Relaxed crystal structures

CuGe2Sb2 (P4/mmm), relaxed in r2SCAN+rVV10:
{"group": "P4/mmm", "cell": {"a": 3.015, "c": 11.895}, "sites": [["Cu", "1a", 0, 0, 0], ["Ge", "2h", 0.5, 0.5, 0.1296], ["Sb", "2h", 0.5, 0.5, 0.3695]]}

CuGe2Sb2 (I41/amd), relaxed in r2SCAN+rVV10:
{"group": "I4_1/amd", "origin": 1, "cell": {"a": 4.042, "c": 31.191}, "sites": [["Cu", "4a", 0, 0, 0], ["Sb", "8e", 0, 0, 0.2014], ["Ge", "8e", 0, 0, 0.3976]]}

CuGe2Sb2 (P3m1), relaxed in r2SCAN+rVV10:
{"group": "P3m1", "cell": {"a": 4.057, "c": 8.985}, "sites": [["Ge", "1a", 0, 0, 0.151], ["Ge", "1a", 0, 0, 0.8675], ["Sb", "1b", "1/3", "2/3", 0.2896], ["Sb", "1c", "2/3", "1/3", 0.71], ["Cu", "1b", "1/3", "2/3", 0.5692]]}

CuGe2Sb2 (P3), relaxed in r2SCAN+rVV10:
{"group": "P3", "cell": {"a": 4.184, "c": 126.337}, "sites": [["Sb", "1c", "2/3", "1/3", 0], ["Cu", "1a", 0, 0, 0.0086], ["Cu", "1b", "1/3", "2/3", 0.0089], ["Cu", "3d", 0.3345, 0.002, 0.0254], ["Cu", "1a", 0, 0, 0.0421], ["Cu", "1b", "1/3", "2/3", 0.0421], ["Cu", "1c", "2/3", "1/3", 0.0422], ["Cu", "3d", 0.6672, -0.0003, 0.0588], ["Cu", "3d", 0.3323, 0.0005, 0.0755], ["Cu", "1b", "1/3", "2/3", 0.0923], ["Cu", "1c", "2/3", "1/3", 0.0925], ["Ge", "1a", 0, 0, 0.0973], ["Ge", "1a", 0, 0, 0.1172], ["Ge", "1b", "1/3", "2/3", 0.1231], ["Ge", "1b", "1/3", "2/3", 0.1427], ["Ge", "1c", "2/3", "1/3", 0.1486], ["Ge", "1c", "2/3", "1/3", 0.1681], ["Ge", "1a", 0, 0, 0.1741], ["Ge", "1a", 0, 0, 0.1936], ["Ge", "1b", "1/3", "2/3", 0.1996], ["Ge", "1b", "1/3", "2/3", 0.219], ["Ge", "1c", "2/3", "1/3", 0.225], ["Ge", "1c", "2/3", "1/3", 0.2445], ["Ge", "1a", 0, 0, 0.2504], ["Ge", "1a", 0, 0, 0.2699], ["Ge", "1b", "1/3", "2/3", 0.2759], ["Ge", "1b", "1/3", "2/3", 0.2953], ["Ge", "1c", "2/3", "1/3", 0.3013], ["Ge", "1c", "2/3", "1/3", 0.3208], ["Ge", "1a", 0, 0, 0.3268], ["Ge", "1a", 0, 0, 0.3462], ["Ge", "1b", "1/3", "2/3", 0.3522], ["Ge", "1b", "1/3", "2/3", 0.3717], ["Ge", "1c", "2/3", "1/3", 0.3776], ["Ge", "1c", "2/3", "1/3", 0.3971], ["Ge", "1a", 0, 0, 0.4031], ["Ge", "1a", 0, 0, 0.4225], ["Ge", "1b", "1/3", "2/3", 0.4285], ["Ge", "1b", "1/3", "2/3", 0.448], ["Ge", "1c", "2/3", "1/3", 0.4539], ["Ge", "1c", "2/3", "1/3", 0.4734], ["Ge", "1a", 0, 0, 0.4793], ["Ge", "1a", 0, 0, 0.4987], ["Sb", "1b", "1/3", "2/3", 0.508], ["Sb", "1c", "2/3", "1/3", 0.5278], ["Sb", "1a", 0, 0, 0.5402], ["Sb", "1b", "1/3", "2/3", 0.5593], ["Sb", "1c", "2/3", "1/3", 0.5718], ["Sb", "1a", 0, 0, 0.5907], ["Sb", "1b", "1/3", "2/3", 0.6032], ["Sb", "1c", "2/3", "1/3", 0.622], ["Sb", "1a", 0, 0, 0.6345], ["Sb", "1b", "1/3", "2/3", 0.6533], ["Sb", "1c", "2/3", "1/3", 0.6658], ["Sb", "1a", 0, 0, 0.6847], ["Sb", "1b", "1/3", "2/3", 0.6972], ["Sb", "1c", "2/3", "1/3", 0.716], ["Sb", "1a", 0, 0, 0.7285], ["Sb", "1b", "1/3", "2/3", 0.7474], ["Sb", "1c", "2/3", "1/3", 0.7599], ["Sb", "1a", 0, 0, 0.7787], ["Sb", "1b", "1/3", "2/3", 0.7912], ["Sb", "1c", "2/3", "1/3", 0.8101], ["Sb", "1a", 0, 0, 0.8225], ["Sb", "1b", "1/3", "2/3", 0.8414], ["Sb", "1c", "2/3", "1/3", 0.8539], ["Sb", "1a", 0, 0, 0.8727], ["Sb", "1b", "1/3", "2/3", 0.8852], ["Sb", "1c", "2/3", "1/3", 0.904], ["Sb", "1a", 0, 0, 0.9165], ["Sb", "1b", "1/3", "2/3", 0.9354], ["Sb", "1c", "2/3", "1/3", 0.9479], ["Sb", "1a", 0, 0, 0.9668], ["Sb", "1b", "1/3", "2/3", 0.9794]]}

CuGe2Sb2 (P-3m1), relaxed in r2SCAN+rVV10:
{"group": "P-3m1", "cell": {"a": 4.092, "c": 126.767}, "sites": [["Ge", "2c", 0, 0, 0.0097], ["Ge", "2d", "1/3", "2/3", 0.0159], ["Ge", "2d", "1/3", "2/3", 0.0352], ["Ge", "2d", "2/3", "1/3", 0.0414], ["Ge", "2d", "2/3", "1/3", 0.0608], ["Ge", "2c", 0, 0, 0.0669], ["Ge", "2c", 0, 0, 0.0863], ["Ge", "2d", "1/3", "2/3", 0.0925], ["Ge", "2d", "1/3", "2/3", 0.1118], ["Ge", "2d", "2/3", "1/3", 0.118], ["Ge", "2d", "2/3", "1/3", 0.1374], ["Ge", "2c", 0, 0, 0.1436], ["Ge", "2c", 0, 0, 0.1629], ["Ge", "2d", "1/3", "2/3", 0.1691], ["Ge", "2d", "1/3", "2/3", 0.1887], ["Ge", "2c", 0, 0, 0.195], ["Sb", "2c", 0, 0, 0.2159], ["Cu", "2d", "2/3", "1/3", 0.2247], ["Cu", "2d", "2/3", "1/3", 0.2456], ["Cu", "2d", "2/3", "1/3", 0.266], ["Cu", "2d", "2/3", "1/3", 0.2862], ["Cu", "2d", "2/3", "1/3", 0.3065], ["Cu", "2d", "2/3", "1/3", 0.3268], ["Cu", "2d", "2/3", "1/3", 0.347], ["Cu", "2d", "2/3", "1/3", 0.3676], ["Sb", "2d", "1/3", "2/3", 0.2356], ["Sb", "2c", 0, 0, 0.2556], ["Sb", "2d", "1/3", "2/3", 0.2762], ["Sb", "2c", 0, 0, 0.2964], ["Sb", "2d", "1/3", "2/3", 0.3166], ["Sb", "2c", 0, 0, 0.337], ["Sb", "2d", "1/3", "2/3", 0.3577], ["Sb", "2c", 0, 0, 0.3771], ["Sb", "2d", "1/3", "2/3", 0.3954], ["Sb", "2d", "2/3", "1/3", 0.4084], ["Sb", "2c", 0, 0, 0.4279], ["Sb", "2d", "1/3", "2/3", 0.4407], ["Sb", "2d", "2/3", "1/3", 0.4607], ["Sb", "2c", 0, 0, 0.4735], ["Sb", "2d", "1/3", "2/3", 0.4936]]}

CuGe2Sb2 (P3m1), relaxed in r2SCAN+rVV10:
{"group": "P3m1", "cell": {"a": 4.101, "c": 126.666}, "sites": [["Sb", "1c", "2/3", "1/3", 0], ["Ge", "1b", "1/3", "2/3", 0.0096], ["Ge", "1b", "1/3", "2/3", 0.0289], ["Ge", "1a", 0, 0, 0.035], ["Ge", "1a", 0, 0, 0.0544], ["Ge", "1c", "2/3", "1/3", 0.0606], ["Ge", "1c", "2/3", "1/3", 0.0802], ["Ge", "1a", 0, 0, 0.0864], ["Ge", "1a", 0, 0, 0.1058], ["Ge", "1b", "1/3", "2/3", 0.1119], ["Ge", "1b", "1/3", "2/3", 0.1313], ["Ge", "1c", "2/3", "1/3", 0.1374], ["Ge", "1c", "2/3", "1/3", 0.1568], ["Ge", "1a", 0, 0, 0.163], ["Ge", "1a", 0, 0, 0.1824], ["Ge", "1b", "1/3", "2/3", 0.1885], ["Ge", "1b", "1/3", "2/3", 0.2079], ["Ge", "1c", "2/3", "1/3", 0.2141], ["Ge", "1c", "2/3", "1/3", 0.2335], ["Ge", "1a", 0, 0, 0.2396], ["Ge", "1a", 0, 0, 0.259], ["Ge", "1b", "1/3", "2/3", 0.2652], ["Ge", "1b", "1/3", "2/3", 0.2846], ["Ge", "1c", "2/3", "1/3", 0.2907], ["Ge", "1c", "2/3", "1/3", 0.3101], ["Ge", "1a", 0, 0, 0.3163], ["Ge", "1a", 0, 0, 0.3357], ["Ge", "1b", "1/3", "2/3", 0.3418], ["Ge", "1b", "1/3", "2/3", 0.3612], ["Ge", "1c", "2/3", "1/3", 0.3674], ["Ge", "1c", "2/3", "1/3", 0.3868], ["Ge", "1a", 0, 0, 0.3931], ["Ge", "1a", 0, 0, 0.4126], ["Cu", "1b", "1/3", "2/3", 0.4157], ["Cu", "1c", "2/3", "1/3", 0.4222], ["Sb", "1b", "1/3", "2/3", 0.4358], ["Cu", "1c", "2/3", "1/3", 0.4448], ["Cu", "1c", "2/3", "1/3", 0.4655], ["Cu", "1c", "2/3", "1/3", 0.4857], ["Cu", "1c", "2/3", "1/3", 0.5061], ["Cu", "1c", "2/3", "1/3", 0.5264], ["Cu", "1c", "2/3", "1/3", 0.5467], ["Cu", "1c", "2/3", "1/3", 0.567], ["Cu", "1c", "2/3", "1/3", 0.5873], ["Cu", "1c", "2/3", "1/3", 0.6076], ["Cu", "1c", "2/3", "1/3", 0.6279], ["Cu", "1c", "2/3", "1/3", 0.6481], ["Cu", "1c", "2/3", "1/3", 0.6684], ["Cu", "1c", "2/3", "1/3", 0.6886], ["Cu", "1c", "2/3", "1/3", 0.7091], ["Sb", "1a", 0, 0, 0.4552], ["Sb", "1b", "1/3", "2/3", 0.4757], ["Sb", "1a", 0, 0, 0.4959], ["Sb", "1b", "1/3", "2/3", 0.5162], ["Sb", "1a", 0, 0, 0.5365], ["Sb", "1b", "1/3", "2/3", 0.5568], ["Sb", "1a", 0, 0, 0.5771], ["Sb", "1b", "1/3", "2/3", 0.5974], ["Sb", "1a", 0, 0, 0.6177], ["Sb", "1b", "1/3", "2/3", 0.638], ["Sb", "1a", 0, 0, 0.6583], ["Sb", "1b", "1/3", "2/3", 0.6786], ["Sb", "1a", 0, 0, 0.6993], ["Sb", "1b", "1/3", "2/3", 0.7187], ["Sb", "1a", 0, 0, 0.7369], ["Sb", "1c", "2/3", "1/3", 0.75], ["Sb", "1b", "1/3", "2/3", 0.7694], ["Sb", "1a", 0, 0, 0.7822], ["Sb", "1c", "2/3", "1/3", 0.802], ["Sb", "1b", "1/3", "2/3", 0.8148], ["Sb", "1a", 0, 0, 0.8347], ["Sb", "1c", "2/3", "1/3", 0.8475], ["Sb", "1b", "1/3", "2/3", 0.8674], ["Sb", "1a", 0, 0, 0.8802], ["Sb", "1c", "2/3", "1/3", 0.9001], ["Sb", "1b", "1/3", "2/3", 0.9128], ["Sb", "1a", 0, 0, 0.933], ["Sb", "1c", "2/3", "1/3", 0.9457], ["Sb", "1b", "1/3", "2/3", 0.9662], ["Sb", "1a", 0, 0, 0.9788]]}

CuSb2 (Pnnm), relaxed in r2SCAN+rVV10:
{"group": "Pnnm", "cell": {"a": 5.253, "b": 6.467, "c": 4.021}, "sites": [["Cu", "2a", 0, 0, 0], ["Sb", "4g", 0.2188, 0.3623, 0]]}

CuGe2Sb2 (Pm), relaxed in r2SCAN+rVV10:
{"group": "Pm", "cell": {"a": 7.833, "b": 4.04, "c": 59.71, "beta": 87.79}, "sites": [["Sb", "1b", 0.065, 0.5, 0], ["Sb", "1b", 0.6873, 0.5, 0.0001], ["Ge", "1a", 0.1029, 0, 0.0282], ["Ge", "1a", 0.6311, 0, 0.0282], ["Ge", "1a", 0.3604, 0, 0.0502], ["Ge", "1a", 0.8596, 0, 0.0543], ["Ge", "1b", 0.3534, 0.5, 0.0743], ["Ge", "1b", 0.8526, 0.5, 0.0771], ["Ge", "1b", 0.1016, 0.5, 0.0998], ["Ge", "1b", 0.5902, 0.5, 0.0998], ["Ge", "1a", 0.0932, 0, 0.1233], ["Ge", "1a", 0.5848, 0, 0.1233], ["Ge", "1a", 0.3317, 0, 0.148], ["Ge", "1a", 0.832, 0, 0.1469], ["Ge", "1b", 0.3248, 0.5, 0.1712], ["Ge", "1b", 0.8251, 0.5, 0.1704], ["Ge", "1b", 0.0663, 0.5, 0.195], ["Ge", "1b", 0.5694, 0.5, 0.195], ["Ge", "1a", 0.0599, 0, 0.2184], ["Ge", "1a", 0.562, 0, 0.2184], ["Ge", "1a", 0.3039, 0, 0.2424], ["Ge", "1a", 0.8038, 0, 0.2427], ["Ge", "1b", 0.297, 0.5, 0.2659], ["Ge", "1b", 0.7969, 0.5, 0.2661], ["Ge", "1b", 0.0402, 0.5, 0.2902], ["Ge", "1b", 0.5395, 0.5, 0.2902], ["Ge", "1a", 0.0338, 0, 0.3137], ["Ge", "1a", 0.5332, 0, 0.3137], ["Ge", "1a", 0.2765, 0, 0.3381], ["Ge", "1a", 0.7767, 0, 0.338], ["Ge", "1b", 0.2707, 0.5, 0.3626], ["Ge", "1b", 0.7701, 0.5, 0.3626], ["Ge", "1b", 0.0205, 0.5, 0.3902], ["Ge", "1b", 0.5202, 0.5, 0.3903], ["Cu", "1a", 0.299, 0, 0.3923], ["Cu", "1a", 0.7999, 0, 0.3922], ["Cu", "1a", 0.0362, 0, 0.4173], ["Cu", "1a", 0.5369, 0, 0.4171], ["Cu", "1b", 0.2708, 0.5, 0.4195], ["Cu", "1b", 0.7732, 0.5, 0.4195], ["Cu", "1b", 0.0166, 0.5, 0.446], ["Cu", "1b", 0.5169, 0.5, 0.4455], ["Sb", "1a", 0.2712, 0, 0.4487], ["Sb", "1a", 0.7704, 0, 0.4488], ["Sb", "1b", 0.0049, 0.5, 0.4899], ["Sb", "1b", 0.5032, 0.5, 0.4894], ["Cu", "1a", 0.2554, 0, 0.4934], ["Cu", "1a", 0.7494, 0, 0.4936], ["Cu", "1a", -0.0038, 0, 0.5195], ["Cu", "1a", 0.4924, 0, 0.5209], ["Cu", "1b", 0.2535, 0.5, 0.5202], ["Cu", "1b", 0.7374, 0.5, 0.5198], ["Cu", "1b", -0.0126, 0.5, 0.5445], ["Cu", "1b", 0.4876, 0.5, 0.5493], ["Sb", "1a", 0.2305, 0, 0.5514], ["Sb", "1a", 0.7385, 0, 0.5505], ["Sb", "1a", -0.0337, 0, 0.5951], ["Sb", "1b", 0.463, 0.5, 0.594], ["Sb", "1a", 0.3162, 0, 0.659], ["Sb", "1b", 0.8156, 0.5, 0.6592], ["Sb", "1a", 0.6265, 0, 0.6197], ["Sb", "1b", 0.1351, 0.5, 0.6208], ["Sb", "1a", 0.9775, 0, 0.6848], ["Sb", "1b", 0.4784, 0.5, 0.6849], ["Sb", "1a", 0.3288, 0, 0.7495], ["Sb", "1b", 0.8289, 0.5, 0.7495], ["Sb", "1a", 0.6677, 0, 0.7238], ["Sb", "1b", 0.1678, 0.5, 0.7238], ["Sb", "1a", 1.0189, 0, 0.7886], ["Sb", "1b", 0.5195, 0.5, 0.7886], ["Sb", "1b", 0.1806, -0.5, 0.8142], ["Sb", "1a", 0.6803, 0, 0.8142], ["Sb", "1a", 0.3692, 0, 0.8536], ["Sb", "1b", -0.1293, 0.5, 0.8534], ["Sb", "1a", 1.0316, 0, 0.879], ["Sb", "1b", 0.5329, 0.5, 0.879], ["Sb", "1b", 0.2242, -0.5, 0.9192], ["Sb", "1a", 0.7132, 0, 0.9187], ["Sb", "1a", 0.3813, 0, 0.9456], ["Sb", "1b", -0.1156, 0.5, 0.9435]]}

CuGe2Sb2 (R3), relaxed in r2SCAN+rVV10:
{"group": "R3", "cell": {"a": 18.431, "c": 10.427}, "sites": [["Ge", "3a", 0, 0, 0], ["Sb", "3a", 0, 0, 0.2484], ["Cu", "3a", 0, 0, 0.4908], ["Cu", "3a", 0, 0, 0.7262], ["Ge", "9b", 0.1607, 0.8977, 0.0064], ["Cu", "9b", 0.3176, 0.7827, 0.0125], ["Ge", "9b", 0.6357, 0.5842, 0.0189], ["Cu", "9b", 0.7855, 0.4692, -0.008], ["Ge", "9b", 0.2628, 0.151, 0.0005], ["Ge", "9b", 0.5847, 0.9522, -0.009], ["Sb", "9b", 0.1579, 0.9031, 0.2632], ["Sb", "9b", 0.3148, 0.7922, 0.2539], ["Ge", "9b", 0.6349, 0.5829, 0.2601], ["Sb", "9b", 0.7906, 0.4751, 0.2333], ["Sb", "9b", 0.2546, 0.1461, 0.2577], ["Sb", "9b", 0.5657, 0.9393, 0.2463]]}

CuGe2Sb2 (P-3m1), relaxed in r2SCAN+rVV10:
{"group": "P-3m1", "cell": {"a": 3.965, "c": 8.78}, "sites": [["Cu", "1a", 0, 0, 0], ["Sb", "2d", "1/3", "2/3", 0.148], ["Ge", "2d", "1/3", "2/3", 0.4522]]}

CuGe2Sb2 (R-3m), relaxed in r2SCAN+rVV10:
{"group": "R-3m", "cell": {"a": 4.101, "c": 99.126}, "sites": [["Cu", "6c", 0, 0, 0.0123], ["Cu", "6c", 0, 0, 0.3385], ["Ge", "6c", 0, 0, 0.1379], ["Ge", "6c", 0, 0, 0.1627], ["Ge", "6c", 0, 0, 0.4387], ["Ge", "6c", 0, 0, 0.4635], ["Sb", "6c", 0, 0, 0.0663], ["Sb", "6c", 0, 0, 0.2401], ["Sb", "6c", 0, 0, 0.3111], ["Sb", "6c", 0, 0, 0.3834]]}

CuGe2Sb2 (P-3m1), no spin, relaxed in r2SCAN+rVV10:
{"group": "P-3m1", "cell": {"a": 4.091, "c": 132.024}, "sites": [["Ge", "2d", "1/3", "2/3", 0.003], ["Ge", "2d", "1/3", "2/3", 0.0218], ["Ge", "2d", "2/3", "1/3", 0.0277], ["Ge", "2d", "2/3", "1/3", 0.0463], ["Ge", "2c", 0, 0, 0.0522], ["Ge", "2c", 0, 0, 0.0708], ["Ge", "2d", "1/3", "2/3", 0.0767], ["Ge", "2d", "1/3", "2/3", 0.0953], ["Ge", "2d", "2/3", "1/3", 0.1013], ["Ge", "2d", "2/3", "1/3", 0.1199], ["Ge", "2c", 0, 0, 0.1258], ["Ge", "2c", 0, 0, 0.1444], ["Ge", "2d", "1/3", "2/3", 0.1503], ["Ge", "2d", "1/3", "2/3", 0.1689], ["Ge", "2d", "2/3", "1/3", 0.1747], ["Ge", "2d", "2/3", "1/3", 0.1934], ["Sb", "2d", "1/3", "2/3", 0.2027], ["Sb", "2c", 0, 0, 0.2231], ["Sb", "2d", "2/3", "1/3", 0.2353], ["Sb", "2d", "1/3", "2/3", 0.2552], ["Sb", "2c", 0, 0, 0.2674], ["Sb", "2d", "2/3", "1/3", 0.2872], ["Sb", "2d", "1/3", "2/3", 0.2994], ["Sb", "2c", 0, 0, 0.3187], ["Sb", "2d", "2/3", "1/3", 0.331], ["Sb", "2d", "1/3", "2/3", 0.3512], ["Cu", "2c", 0, 0, 0.3588], ["Cu", "2d", "2/3", "1/3", 0.3642], ["Cu", "2d", "1/3", "2/3", 0.3719], ["Cu", "2c", 0, 0, 0.3772], ["Sb", "2d", "2/3", "1/3", 0.3848], ["Sb", "2d", "1/3", "2/3", 0.4059], ["Sb", "2c", 0, 0, 0.4181], ["Sb", "2d", "2/3", "1/3", 0.4392], ["Cu", "2d", "1/3", "2/3", 0.4467], ["Cu", "2c", 0, 0, 0.4521], ["Cu", "2d", "2/3", "1/3", 0.4598], ["Cu", "2d", "1/3", "2/3", 0.4652], ["Sb", "2c", 0, 0, 0.4728], ["Sb", "2d", "2/3", "1/3", 0.4939]]}
